Relaxed crystal structures

Fe2In2S5 (P2/c), relaxed in r2SCAN+rVV10:
{"group": "P2/c", "cell": {"a": 15.45, "b": 3.771, "c": 6.537, "beta": 91.05}, "sites": [["Fe", "4g", 0.0928, 0.2187, 0.4186], ["In", "4g", 0.3231, 0.2534, 0.074], ["S", "2e", 0, 0.7586, 0.25], ["S", "4g", 0.1681, 0.2749, 0.0939], ["S", "4g", 0.4009, 0.2463, 0.4116]]}

Fe2Al2Se5 (P-3m1), relaxed in r2SCAN+rVV10:
{"group": "P-3m1", "cell": {"a": 3.801, "c": 15.803}, "sites": [["Fe", "2d", "1/3", "2/3", 0.0946], ["Al", "2d", "1/3", "2/3", 0.6751], ["Se", "1a", 0, 0, 0], ["Se", "2d", "1/3", "2/3", 0.3938], ["Se", "2d", "1/3", "2/3", 0.8207]]}

Fe2Al2S5 (P2/c), relaxed in r2SCAN+rVV10:
{"group": "P2/c", "cell": {"a": 15.019, "b": 3.62, "c": 6.264, "beta": 90.17}, "sites": [["Fe", "4g", 0.0966, 0.2044, 0.4227], ["Al", "4g", 0.3261, 0.2541, 0.0818], ["S", "2e", 0, 0.7511, 0.25], ["S", "4g", 0.1816, 0.2805, 0.0916], ["S", "4g", 0.3917, 0.2458, 0.4159]]}

Fe2Ga2Se5 (P-3m1), relaxed in r2SCAN+rVV10:
{"group": "P-3m1", "cell": {"a": 3.807, "c": 15.76}, "sites": [["Fe", "2d", "1/3", "2/3", 0.0951], ["Ga", "2d", "1/3", "2/3", 0.6746], ["Se", "1a", 0, 0, 0], ["Se", "2d", "1/3", "2/3", 0.396], ["Se", "2d", "1/3", "2/3", 0.8223]]}

Fe2Ga2Se5 (C2/m), relaxed in r2SCAN+rVV10:
{"group": "C2/m", "cell": {"a": 6.638, "b": 3.786, "c": 15.752, "beta": 90.5}, "sites": [["Fe", "4i", 0.3337, 0, 0.9037], ["Ga", "4i", 0.3283, 0, 0.3256], ["Se", "2a", 0, 0, 0], ["Se", "4i", 0.3378, 0, 0.604], ["Se", "4i", 0.3408, 0, 0.1772]]}

Fe2Al2Se5 (Cm), relaxed in r2SCAN+U+rVV10:
{"group": "Cm", "cell": {"a": 6.609, "b": 3.845, "c": 15.896, "beta": 90.31}, "sites": [["Fe", "2a", 0, 0, 0], ["Fe", "2a", 0.3305, 0, 0.8053], ["Al", "2a", 0.0095, 0, 0.5758], ["Al", "2a", 0.3364, 0, 0.2296], ["Se", "2a", 0.0031, 0, 0.2971], ["Se", "2a", 0.3325, 0, 0.0852], ["Se", "2a", 0.3423, 0, 0.5083], ["Se", "2a", 0.6492, 0, 0.9027], ["Se", "2a", 0.9945, 0, 0.7201]]}

Tl2Mg2S5 (P-3m1), relaxed in r2SCAN+rVV10:
{"group": "P-3m1", "cell": {"a": 3.882, "c": 15.773}, "sites": [["Mg", "2d", "1/3", "2/3", 0.0945], ["Tl", "2d", "1/3", "2/3", 0.6722], ["S", "1a", 0, 0, 0], ["S", "2d", "1/3", "2/3", 0.407], ["S", "2d", "1/3", "2/3", 0.827]]}
